Relaxed structures from a DFT study of randomly placed Si atoms on V sites in VSi2 (P6222); 12.2 per 100 lattice sites, or 37% of the V sites

They can include metastable forms, forms that only their symmetry keeps from distorting, and reference structures, such as a clean host or a free molecule. Many lattices were held, and may come from another functional. Learned potentials proposed many of the starting structures, and made any amorphous part.

A periodic cell (149 Si and 40 V atoms), relaxed in PBEsol with the lattice free:
189
Lattice="-11.4737 3.9405 -0.0076 2.2913 3.9559 -12.8809 -7.0265 -12.2162 -6.5778" pbc="T T T"
Si -12.854 -5.128 -18.593
V -10.499 -6.354 -18.507
Si -15.369 -3.861 -18.489
Si -8.247 -4.974 -18.411
V -5.984 -6.33 -18.202
Si -13.578 -3.595 -16.946
Si -9.274 -6.763 -16.416
Si -11.637 -5.707 -16.364
Si -6.616 -8.005 -16.202
Si -4.533 -6.626 -16.174
Si -8.995 -3.886 -16.18
Si -11.538 -2.655 -16.193
Si -7.081 -5.48 -16.102
V -4.784 -4.124 -16.069
Si -2.419 -2.814 -16.128
Si -6.877 -2.734 -16.086
Si -4.685 -1.538 -16.096
Si -9.3 -1.336 -16.057
V -11.584 -0.17 -16.11
V -7.012 -0.211 -16.106
Si -13.853 -1.356 -16.048
Si -14.683 -4.612 -15.024
Si -10.69 -7.703 -14.765
Si -10.657 -4.477 -14.487
V -12.942 -6.121 -14.157
Si -1.27 0.534 -14.076
V -3.555 1.897 -14.131
Si -10.528 3.145 -14.074
Si -8.085 -8.836 -13.97
V -3.61 -6.025 -13.992
V -1.285 -2.122 -14.025
Si -12.789 -0.759 -13.968
Si -8.177 -0.805 -13.97
Si -3.575 -0.796 -13.982
Si -10.49 0.564 -13.989
V -8.161 1.829 -13.977
Si -8.282 4.401 -13.992
Si -5.439 -7.663 -13.912
Si -5.8 -4.697 -13.902
Si -8.108 -3.42 -13.907
Si -3.54 -3.417 -13.947
V -5.83 -2.142 -13.921
V -10.529 -2.039 -13.901
Si -5.872 0.427 -13.928
Si -7.615 -6.44 -13.797
Si -12.913 -3.389 -13.802
Si -5.865 2.804 -13.753
Si -9.884 -6.175 -13.012
Si -5.813 4.897 -12.721
Si -14.627 -5.953 -12.164
Si -12.073 -5.066 -12.108
Si -3.323 3.186 -12.068
Si -10.324 -8.767 -11.974
Si -12.593 -7.502 -11.972
Si -15.076 -3.422 -11.996
V -1.149 1.894 -11.996
Si -9.717 2.189 -11.952
Si -10.401 4.601 -12.002
V -8.156 5.837 -12.011
Si -1.204 -0.72 -11.946
Si -3.381 0.575 -11.913
Si -12.684 0.668 -11.855
Si 1.002 3.184 -11.945
Si -1.217 4.538 -11.926
V -5.877 -6.189 -11.84
Si -8.146 -4.808 -11.766
Si -3.557 -4.722 -11.829
Si -10.327 -3.444 -11.823
Si -5.852 -3.447 -11.803
V -8.123 -2.102 -11.833
V -3.522 -2.049 -11.752
Si -12.373 -1.868 -11.789
Si -5.836 -0.863 -11.769
Si -10.226 -0.612 -11.782
Si -7.962 0.417 -11.817
Si -7.513 3.24 -11.778
Si -7.949 -7.701 -11.533
Si -5.796 -8.834 -11.448
Si -6.224 1.385 -10.46
Si -13.487 -4.059 -10.37
Si -4.798 4.022 -10.437
Si -11.441 2.252 -9.886
V -9.272 3.749 -9.928
Si -6.926 5.238 -9.902
Si -9.203 -9.559 -9.809
V -11.517 -8.114 -9.8
Si -13.999 -6.759 -9.773
Si -9.361 -6.753 -9.766
Si -7.12 -2.922 -9.792
Si -0.043 1.038 -9.793
Si -3.932 1.62 -9.81
Si -9.323 6.31 -9.791
Si -4.702 -6.621 -9.683
Si -11.48 -5.614 -9.703
Si -7.019 -5.376 -9.656
Si -2.395 -3.055 -9.707
Si -11.495 -2.887 -9.654
Si -13.912 -1.538 -9.696
Si -9.322 -1.523 -9.687
Si -2.287 -0.602 -9.718
V -11.641 -0.291 -9.725
Si -9.279 1.053 -9.693
Si -1.748 2.907 -9.693
V -9.304 -4.214 -9.608
V -4.729 -4.057 -9.622
Si -4.623 -1.512 -9.59
Si -16.472 -5.992 -9.46
Si -7.094 -7.935 -9.181
Si -7.352 2.706 -8.857
Si -6.409 -0.219 -8.617
Si -14.717 -4.668 -8.395
Si -5.884 -2.645 -7.797
V -10.457 -10.187 -7.684
Si -12.73 -8.815 -7.716
Si -15.109 -7.75 -7.717
Si -10.552 3.169 -7.736
Si -8.287 4.91 -7.743
Si -10.466 -7.487 -7.577
V -1.263 -2.154 -7.642
Si -12.795 -0.95 -7.561
Si -10.615 0.352 -7.592
Si -1.171 0.608 -7.647
V -12.827 -6.233 -7.535
V -8.149 -6.213 -7.519
V -3.561 -6.161 -7.549
Si -5.877 -5.018 -7.509
Si -10.505 -4.888 -7.497
Si -12.744 -3.566 -7.47
Si -8.217 -3.598 -7.491
Si -3.421 -3.501 -7.512
V -10.469 -2.237 -7.54
Si -8.313 -0.948 -7.456
Si -3.406 -0.605 -7.476
V -3.158 2.094 -7.481
Si -8.392 -8.863 -7.409
Si -5.653 -7.509 -7.366
Si -5.632 3.509 -7.438
Si -6.169 -9.997 -7.232
Si -8.522 1.54 -7.191
Si -5.34 1.169 -6.989
Si 1.13 2.189 -7.04
Si -14.916 -6.029 -5.96
Si -5.824 -1.24 -5.87
Si -1.164 -0.79 -5.556
Si -8.155 3.65 -5.615
Si -12.737 0.44 -5.483
V -10.428 1.774 -5.545
Si -12.785 -7.656 -5.441
V -5.866 -6.173 -5.35
Si -8.167 -4.88 -5.358
Si -12.687 -4.844 -5.37
Si -3.542 -4.806 -5.398
Si -10.485 -3.567 -5.375
Si -15.056 -3.518 -5.389
V -12.759 -2.22 -5.408
V -3.456 -2.089 -5.395
Si -10.527 -0.941 -5.419
V -0.967 1.957 -5.421
Si -8.223 -7.532 -5.345
V -10.525 -6.243 -5.3
Si -5.915 -3.602 -5.343
V -8.205 -2.244 -5.326
Si -8.371 0.23 -5.253
Si -3.198 0.765 -5.3
Si -10.492 4.325 -5.309
Si -5.878 -8.711 -5.219
Si -6.257 1.008 -4.823
Si -6.679 3.072 -3.782
Si -4.703 -1.614 -3.372
Si -4.407 1.597 -3.356
Si -11.487 2.397 -3.361
V -4.708 -4.17 -3.268
Si -2.398 -3.082 -3.317
Si -11.607 -2.826 -3.255
Si -13.906 -1.583 -3.309
Si -2.339 -0.662 -3.332
V -11.59 -0.22 -3.292
Si -9.426 1.117 -3.305
V -9.22 3.721 -3.262
Si -7.028 -3.056 -3.236
Si -9.373 -1.549 -3.24
Si -0.053 1.108 -3.215
Si -7.008 -0.586 -3.077
Si -7.748 2.1 -1.902
V -1.327 -2.088 -1.279
Si -3.547 -0.709 -1.21
Si -1.342 0.606 -1.196
Si -5.659 0.689 -1.243
Si -10.552 3.168 -1.247

A periodic cell (149 Si and 40 V atoms), relaxed in PBEsol with the lattice free:
189
Lattice="-2.2647 3.8708 12.9342 11.6096 -4.0883 6.5858 6.8597 11.8538 -0.0617" pbc="T T T"
Si 3.057 4.511 0.943
Si 5.382 8.505 0.963
Si 7.371 9.834 0.952
Si 1.313 0.695 1.149
Si 5.956 6.162 1.321
Si 8.957 9.203 2.682
V 6.832 7.784 2.99
Si 4.491 9.271 3.139
Si 2.183 2.508 3.226
Si 4.198 4.142 3.25
Si 2.034 5.305 3.194
Si 9.296 6.52 3.185
Si 4.442 6.716 3.18
Si 4.699 -1.351 3.272
V 2.292 -0.086 3.349
Si -0.108 1.236 3.296
Si 6.705 10.445 3.286
V 6.921 -0.164 3.413
Si 4.606 1.215 3.402
Si 6.986 2.33 3.455
Si 7.082 5.294 3.522
V 9.283 3.968 3.629
Si 9.928 9.701 4.796
Si 8.124 8.009 5.139
Si 3.61 8.303 5.247
V 3.469 5.741 5.258
Si 5.782 7 5.251
Si 10.259 -0.65 5.385
V 1.12 1.886 5.374
Si 1.282 4.447 5.387
Si 5.717 4.415 5.367
Si 13.132 5.568 5.416
Si 10.566 7.169 5.389
Si 15.101 7.165 5.405
Si 12.763 8.363 5.384
Si 7.959 11.178 5.405
Si 5.659 12.555 5.426
V 8.138 -2.155 5.511
Si 5.806 -0.825 5.519
Si 8.077 0.489 5.51
Si 3.42 0.694 5.48
V 10.38 1.86 5.513
Si 8.083 3.047 5.546
Si 12.753 3.014 5.489
Si 3.46 3.148 5.48
Si 8.607 5.504 5.533
V 5.778 1.841 5.565
Si 10.744 4.398 5.587
Si 5.745 10.099 5.673
Si 10.494 10.673 6.917
Si 3.467 9.814 7.234
Si 10.126 -2.034 7.408
Si 5.734 8.389 7.435
Si 3.483 4.581 7.549
V 14.854 5.686 7.517
V 5.764 5.833 7.536
V 1.287 5.856 7.508
Si 8.04 7.035 7.486
Si 3.511 7.08 7.456
Si 8.09 12.652 7.492
Si 8.014 -0.791 7.632
Si 5.812 0.443 7.635
Si 10.372 0.538 7.628
V 8.059 1.814 7.626
V 12.566 1.761 7.633
Si 14.834 3.053 7.619
Si 1.195 3.295 7.596
Si 5.96 3.278 7.586
Si 12.592 4.385 7.636
V 10.318 5.769 7.604
Si 12.566 7.011 7.573
Si 17.111 7.222 7.636
Si 10.405 8.34 7.622
Si 14.755 8.258 7.598
V 12.691 9.658 7.581
V 5.827 13.895 7.556
Si 12.51 -0.931 7.683
Si 10.317 3.117 7.652
Si 8.069 4.462 7.669
Si 3.792 2.076 7.756
Si 8.01 9.584 7.82
Si 6.05 11.331 7.867
Si 9.51 11.583 9.033
Si 4.495 9.2 9.471
Si 9.084 0.981 9.613
Si 4.586 6.514 9.614
V 2.32 7.85 9.631
V 6.914 7.839 9.577
Si 6.923 2.512 9.729
Si 11.516 2.57 9.736
V 4.637 3.797 9.67
Si 11.439 5.112 9.706
Si 6.871 5.153 9.709
Si 2.387 5.322 9.719
Si 13.798 6.4 9.664
Si 9.166 6.472 9.697
Si 11.558 10.299 9.698
Si 6.865 13.291 9.732
Si 9.265 -1.529 9.844
V 6.912 -0.206 9.777
Si 4.681 1.103 9.795
Si 2.306 2.778 9.798
V 9.207 3.788 9.77
V 13.792 3.794 9.792
V 0.019 4.075 9.811
V 11.482 7.723 9.811
V 16.037 7.733 9.784
Si 13.802 9.016 9.8
V 4.592 11.872 9.753
V 11.522 -0.117 9.911
Si 9.216 8.995 9.851
Si 6.403 10.233 10.503
Si 8.384 11.39 11.137
Si 10.207 1.58 11.532
Si 1.081 7.19 11.649
Si 5.81 6.924 11.707
V 5.785 1.797 11.841
Si 5.881 4.294 11.802
Si 12.429 6.034 11.757
Si 3.287 8.484 11.812
Si 3.461 11.015 11.827
Si 12.58 11.089 11.829
Si 5.817 12.503 11.829
Si 7.964 0.525 11.943
V 1.263 2.003 11.874
Si 3.561 3.083 11.908
Si 8.018 3.154 11.856
Si 1.355 4.514 11.87
Si 10.245 4.666 11.852
V 8.018 5.796 11.87
Si 14.873 7.207 11.907
Si 10.143 7.265 11.916
Si 7.923 8.378 11.887
V 10.304 9.805 11.922
Si 10.373 12.402 11.933
Si 10.454 -0.905 11.985
Si 12.929 3.11 11.976
Si -1.007 3.226 11.962
Si 12.554 8.622 11.979
V 14.955 9.792 11.978
Si 3.691 5.64 12.217
Si 5.556 9.173 12.55
Si 10.842 2.927 13.37
Si 8.339 10.135 13.727
Si 6.48 5.488 13.857
Si 1.393 5.884 13.927
Si 5.992 11.155 13.884
Si 8.253 12.535 13.887
Si 10.634 11.166 14.02
Si 8.505 -0.557 14.122
Si 10.719 0.51 14.088
Si 5.955 0.708 14.084
V 3.639 1.842 14.109
Si 1.241 3.179 14.115
Si 5.851 3.154 14.086
Si 12.987 4.485 14.079
Si 11.177 6.117 14.126
Si 15.335 8.418 14.101
Si 10.467 8.523 14.102
Si 13.239 10.15 14.106
Si 8.52 2.843 14.165
Si 3.519 4.351 14.243
Si 8.988 5.228 14.186
Si 3.233 7.622 14.158
Si 13 7.71 14.227
Si 8.159 7.68 14.357
Si 5.566 7.587 14.564
Si 11.579 2.619 15.947
Si 9.238 1.174 15.984
V 9.292 11.715 16.099
V 13.935 11.672 16.146
Si 6.972 2.425 16.219
Si 11.605 10.349 16.173
Si 11.581 12.945 16.212
V 9.267 3.768 16.328
Si 6.98 5.056 16.285
Si 11.565 5.054 16.321
Si 9.252 6.433 16.334
Si 13.916 6.37 16.279
V 11.576 7.728 16.299
Si 13.944 9.022 16.307
Si 9.277 9.157 16.311
Si 16.231 10.444 16.309
Si 10.441 1.803 18.033
Si 8.212 0.417 18.348
Si 10.406 4.399 18.421
V 12.689 5.658 18.39
Si 12.95 8.152 18.399
V 15.057 9.712 18.455

A periodic cell (149 Si and 40 V atoms), relaxed in PBEsol with the lattice free:
189
Lattice="-2.2243 3.8309 12.8704 11.6226 -4.1432 6.6207 6.8518 11.9138 -0.0959" pbc="T T T"
Si 3.078 4.501 0.883
Si 5.372 8.416 0.918
Si 7.328 9.781 0.928
Si 1.022 0.427 1.18
Si 3.313 1.646 1.356
Si 6.02 5.897 1.417
Si 8.964 9.231 2.641
V 6.841 7.805 2.954
Si 4.263 4.287 3.101
Si 2.045 5.352 3.145
Si 9.266 6.512 3.124
Si 4.463 9.324 3.071
Si 4.476 6.795 3.154
Si 4.706 -1.415 3.294
V 2.352 -0.065 3.289
Si -0.097 1.255 3.268
Si 2.167 2.648 3.263
Si 6.659 10.449 3.307
V 6.931 -0.203 3.427
Si 6.966 2.325 3.426
Si 4.682 1.101 3.497
Si 7.079 5.286 3.541
V 9.266 3.942 3.58
Si 9.889 9.716 4.757
Si 8.116 8.029 5.124
V 3.486 5.769 5.214
V 1.145 1.899 5.32
Si 1.311 4.474 5.333
Si 5.78 7.023 5.258
Si 3.601 8.427 5.286
Si 7.962 11.266 5.331
Si 10.258 -0.66 5.374
Si 3.526 3.179 5.368
Si 5.72 4.419 5.367
Si 13.119 5.56 5.39
Si 10.54 7.177 5.361
Si 15.104 7.168 5.385
Si 12.761 8.361 5.363
Si 5.67 12.576 5.351
V 8.145 -2.193 5.516
Si 5.832 -0.868 5.532
Si 8.082 0.476 5.51
Si 3.41 0.702 5.516
V 10.381 1.851 5.498
Si 8.084 3.046 5.523
Si 12.746 3.007 5.481
Si 8.616 5.511 5.519
V 5.793 1.836 5.583
Si 10.733 4.384 5.562
Si 5.79 10.04 5.723
Si 10.507 10.672 6.837
Si 10.161 -2.027 7.381
V 1.313 5.833 7.445
Si 3.518 7.105 7.432
Si 8.295 12.785 7.43
Si 1.221 3.317 7.541
Si 3.503 4.577 7.505
V 14.867 5.678 7.491
V 5.78 5.828 7.533
Si 8.032 7.029 7.491
Si 12.594 7.002 7.547
Si 5.683 8.371 7.523
V 12.715 9.665 7.541
Si 3.828 10.318 7.522
V 5.862 13.951 7.463
Si 8.045 -0.813 7.623
Si 5.841 0.42 7.634
Si 10.4 0.517 7.613
V 12.581 1.739 7.623
V 8.079 1.808 7.621
Si 14.838 3.029 7.603
Si 10.345 3.102 7.645
Si 5.991 3.287 7.59
Si 12.618 4.374 7.621
V 10.329 5.762 7.584
Si 17.135 7.199 7.628
Si 10.432 8.332 7.578
Si 14.79 8.266 7.57
Si 12.561 -1.017 7.66
Si 3.86 2.084 7.691
Si 8.093 4.465 7.66
Si 8.019 9.546 7.806
Si 6.256 11.424 7.777
Si 9.544 11.522 8.997
Si 9.121 0.973 9.601
Si 13.827 6.409 9.636
Si 4.58 6.498 9.61
V 6.905 7.811 9.639
V 2.328 7.857 9.62
Si 11.59 10.304 9.65
V 4.592 11.839 9.553
Si 6.914 13.354 9.617
Si 4.687 1.064 9.748
Si 6.946 2.493 9.72
Si 11.541 2.559 9.741
V 4.643 3.798 9.674
Si 6.884 5.138 9.717
Si 11.458 5.102 9.678
Si 2.357 5.311 9.66
Si 9.182 6.448 9.69
Si 4.516 9.095 9.687
Si 9.313 -1.568 9.8
V 6.946 -0.24 9.758
Si 2.322 2.764 9.753
V 9.228 3.789 9.759
V 13.822 3.777 9.79
V 0.037 4.074 9.771
V 11.503 7.718 9.775
V 16.055 7.736 9.771
Si 9.249 8.97 9.812
Si 13.838 9.021 9.756
V 11.557 -0.14 9.892
Si 6.5 10.309 10.227
Si 8.405 11.4 11.094
Si 10.278 1.505 11.548
Si 1.099 7.128 11.596
Si 12.475 6.042 11.699
Si 3.5 11.035 11.696
Si 5.826 12.487 11.688
V 5.808 1.757 11.807
V 1.29 1.951 11.812
Si 8.067 3.127 11.838
Si 5.926 4.247 11.804
Si 10.286 4.645 11.837
Si 5.794 6.891 11.807
Si 12.608 11.106 11.764
Si 8.001 0.498 11.908
Si 3.568 3.013 11.874
Si -0.981 3.125 11.879
Si 1.332 4.542 11.893
V 8.042 5.803 11.894
Si 14.918 7.193 11.935
Si 10.184 7.261 11.883
Si 7.956 8.407 11.856
Si 12.591 8.636 11.919
V 10.324 9.803 11.862
V 14.975 9.84 11.892
Si 10.407 12.4 11.855
Si 10.489 -0.976 11.952
Si 13.01 3.152 12.031
Si 3.729 5.516 12.034
Si 3.212 8.493 11.988
Si 5.551 9.241 12.347
Si 10.925 2.903 13.35
Si 8.34 10.089 13.681
Si 5.983 11.126 13.765
Si 8.271 12.478 13.767
Si 6.503 5.465 13.88
Si 10.648 11.151 13.945
Si 5.983 0.655 14.042
Si 5.883 3.101 14.047
Si 13.389 4.728 14.027
Si 15.334 8.599 14.032
Si 13.258 10.172 14.024
Si 8.548 -0.573 14.084
Si 10.764 0.46 14.07
V 3.66 1.761 14.064
Si 8.579 2.734 14.125
Si 1.305 3.03 14.052
Si 9.094 5.126 14.123
Si 11.277 6.072 14.083
Si 10.465 8.486 14.051
Si 3.579 4.278 14.177
Si 3.123 6.889 14.174
Si 8.166 7.524 14.211
Si 13.019 7.739 14.151
Si 5.488 7.629 14.448
Si 11.627 2.584 15.903
Si 9.297 1.108 15.994
V 9.305 11.701 16.024
Si 11.632 10.326 16.086
V 13.969 11.659 16.072
Si 11.609 12.922 16.13
Si 7.016 2.35 16.159
Si 7.013 4.99 16.235
Si 13.917 6.311 16.239
V 11.618 7.696 16.222
Si 13.957 8.997 16.232
Si 9.294 9.124 16.231
Si 16.261 10.426 16.236
V 9.301 3.714 16.263
Si 11.604 4.995 16.261
Si 9.293 6.387 16.251
Si 10.498 1.717 18.041
Si 8.263 0.307 18.321
V 12.715 5.618 18.333
Si 12.985 8.111 18.324
Si 10.45 4.348 18.352
V 15.095 9.643 18.365

A periodic cell (149 Si and 40 V atoms), relaxed in PBEsol with the lattice free:
189
Lattice="-4.7968 0.088 12.9401 11.4909 -3.8682 6.2638 7.0429 12.0773 0.027" pbc="T T T"
Si 3.602 4.971 0.796
Si 0.998 0.726 1.044
V 5.833 6.098 1.11
Si 5.871 8.814 1.058
V 8.142 10.171 1.071
Si 3.353 1.778 1.579
Si 4.845 4.341 2.992
Si 4.609 -1.31 3.122
V 2.291 0.008 3.138
Si 7.017 2.766 3.12
Si 7.078 5.531 3.139
Si 9.339 6.822 3.073
V 7.03 8.127 3.129
Si 9.355 9.436 3.09
Si 4.774 6.998 3.242
Si 4.76 9.48 3.214
Si 6.986 10.822 3.158
V 6.913 0.128 3.263
Si 0.117 1.404 3.296
Si 2.531 5.498 3.292
Si 4.646 1.196 3.455
Si 2.109 2.479 4.102
Si 8.278 8.659 5.105
V 7.997 -2.005 5.201
Si 1.192 -0.748 5.192
Si 10.1 2.386 5.152
Si 4.265 3.02 5.203
Si 10.385 4.965 5.193
V 8.155 6.126 5.196
V 12.69 6.132 5.208
Si 15.06 7.435 5.218
Si 10.496 7.465 5.197
Si 12.792 8.745 5.208
V 10.527 9.984 5.219
Si 5.712 -0.801 5.333
Si -1.229 0.576 5.322
Si 6.398 1.773 5.309
Si 7.968 3.661 5.256
Si 3.392 0.427 5.438
Si 8.436 0.443 5.376
Si 12.148 0.785 5.381
Si 12.403 3.693 5.361
Si 5.839 4.931 5.443
V 3.751 6.245 5.402
Si 5.97 7.508 5.361
Si 3.825 8.751 5.364
V 5.969 10.105 5.379
Si 1.953 4.604 5.508
Si 10.337 -0.95 5.865
Si 0.847 1.761 6.038
Si 7.989 9.912 7.133
V 8.387 2.237 7.242
Si 17.309 7.363 7.155
Si 8.226 7.324 7.29
Si 12.719 7.467 7.308
Si 10.251 8.658 7.323
Si 14.868 8.708 7.346
Si 7.197 -0.942 7.362
Si 10.605 3.546 7.429
Si 15.097 3.608 7.377
Si 8.273 4.812 7.401
V 10.482 6.16 7.377
V 15.03 6.227 7.401
Si 13.009 -0.43 7.466
Si 10.644 0.951 7.465
V 12.883 2.231 7.461
Si 3.681 2.629 7.527
Si 12.788 4.909 7.462
Si 3.66 7.558 7.511
V 3.467 10.164 7.456
Si 4.898 -1.832 7.59
Si 5.908 1.184 7.597
Si 1.222 3.539 7.609
Si 3.644 5.073 7.613
V 5.988 6.257 7.562
Si 5.731 8.837 7.591
Si 5.748 11.447 7.577
Si 10.083 -2.326 7.71
Si 5.987 3.755 7.703
Si 1.027 0.235 7.835
Si 3.519 0.17 7.891
Si 0.725 6.128 8.035
Si 7.106 7.726 9.448
V 11.603 8.282 9.363
Si 8.83 9.747 9.404
Si 6.847 -2.428 9.489
Si 9.426 1.457 9.496
Si 7.333 2.813 9.465
V 9.438 4.165 9.5
Si 9.395 6.717 9.533
Si 13.86 6.959 9.472
V 16.179 8.25 9.465
Si 9.246 -1.073 9.582
V -2.533 0.206 9.638
V 7.106 0.23 9.552
Si 11.73 2.993 9.584
V 13.986 4.307 9.58
Si 11.649 5.587 9.609
V 11.723 0.239 9.667
Si -0.233 1.534 9.739
V -0.08 4.093 9.686
Si 2.344 5.22 9.704
Si 7.084 5.267 9.672
Si 4.68 6.567 9.684
Si 4.577 9.527 9.72
Si 2.068 2.623 9.757
Si 4.413 3.422 9.814
Si 2.468 7.752 9.84
Si 6.753 11.006 9.82
Si 4.103 -1.484 9.992
V 2.121 0.134 10.009
Si 4.678 1.059 9.983
Si 10.131 8.329 11.286
Si 5.807 -0.622 11.571
Si 6.403 2.233 11.593
Si 5.342 4.829 11.578
Si 15.032 7.638 11.617
Si 12.71 8.898 11.63
V 8.041 -1.899 11.659
Si 10.422 -0.631 11.734
Si 8.28 0.596 11.732
Si 11.245 1.769 11.691
Si 9.153 2.937 11.664
Si 9.529 5.318 11.687
Si 13.075 5.953 11.718
Si 5.364 7.759 11.724
Si 7.685 8.983 11.664
Si 13.028 3.39 11.814
Si 0.951 4.911 11.825
Si 0.571 -0.27 11.944
Si -1.518 0.982 11.895
Si 3.22 1.067 11.949
V 0.917 2.224 11.897
Si -1.329 3.448 11.91
Si 3.09 3.622 11.926
V 3.246 6.268 11.857
Si 0.953 7.481 11.927
Si 3.215 8.994 11.885
V 5.582 10.319 11.89
Si 3.358 11.62 11.873
Si 2.649 -1.422 11.991
Si 7.392 6.368 11.969
Si 10.295 6.882 13.285
Si 5.552 0.941 13.635
Si 7.672 -3.245 13.748
V 7.87 2.166 13.697
Si 9.741 -1.969 13.808
Si 10.211 0.76 13.782
Si 5.533 3.533 13.79
V 5.649 6.226 13.806
Si 12.602 7.615 13.77
V 5.571 -1.735 13.858
Si 10.044 3.46 13.875
Si 1.122 3.567 13.89
Si 7.765 4.702 13.879
Si 3.374 7.595 13.95
Si 8.006 7.711 13.905
Si 5.624 8.865 13.923
V 7.984 10.278 13.928
Si -1.388 -0.59 13.996
Si 3.328 -0.329 14.042
Si 7.708 -0.349 13.966
V 3.341 2.241 14.003
Si 12.906 4.733 13.981
Si 3.313 4.914 13.984
Si 10.355 9.212 13.966
Si 0.972 0.887 14.065
Si 10.854 5.465 15.113
Si 8.982 1.449 15.818
Si 6.65 -2.651 15.942
Si 6.746 2.918 15.858
Si 13.85 6.971 15.88
Si 9.06 -1.027 16.026
Si 6.759 5.513 15.982
V 11.424 8.145 15.988
V 6.827 8.171 16.006
Si 9.102 9.468 16.044
Si 4.29 -1.311 16.07
Si 4.407 1.426 16.079
V 4.466 4.143 16.085
V 8.933 4.13 16.099
Si 9.067 6.834 16.083
Si 6.434 -0.164 16.152
Si 11.084 2.743 16.393
Si 12.117 5.86 17.099
V 7.756 -1.671 18.035
Si 5.504 -3.192 18.061
Si 9.356 2.287 18.068
Si 10.084 4.948 18.203
